Relaxed surfaces of Ni2ITe4 (C2/m)

Miller indices refer to the conventional cell with roughly a = 33.0 Å, b = 3.9 Å, c = 5.7 Å, beta = 92.4°. A slab's termination, or an adsorbate's site, needn't be the most stable one. Unless it was free, the lattice is the bulk crystal's, which may come from another functional.

A (001) slab (4 I, 8 Ni and 16 Te atoms, net moment 3 μB), relaxed in r2SCAN+rVV10 with the first 10 atoms held:
28
Lattice="3.7765 0 0 1.8883 16.371 0 0 0 24.3112" pbc="T T F"
Te 3.777 15.831 10.145
Te 1.888 12.526 10.246
Te 3.777 9.237 10.526
Te 1.888 5.95 10.647
I 3.777 2.775 11.262
I 1.888 14.864 13.05
Te 3.777 11.688 13.664
Te 1.888 8.401 13.786
Te 3.777 5.113 14.065
Te 1.888 1.807 14.166
I 1.888 14.324 7.028
Te 3.777 11.25 7.792
Te 1.888 7.976 7.895
Te 1.888 1.401 8.249
Te 3.777 4.657 8.165
Ni 3.777 13.594 8.8
Ni 1.888 10.227 9.146
Ni 3.777 6.973 9.306
Ni 1.888 3.625 9.598
Ni 3.777 14.014 14.713
Ni 1.888 10.666 15.006
Ni 3.777 7.412 15.165
Ni 1.888 4.045 15.511
Te 1.888 12.982 16.146
Te 3.777 16.238 16.062
Te 3.777 9.663 16.416
Te 1.888 6.389 16.519
I 3.777 3.315 17.283
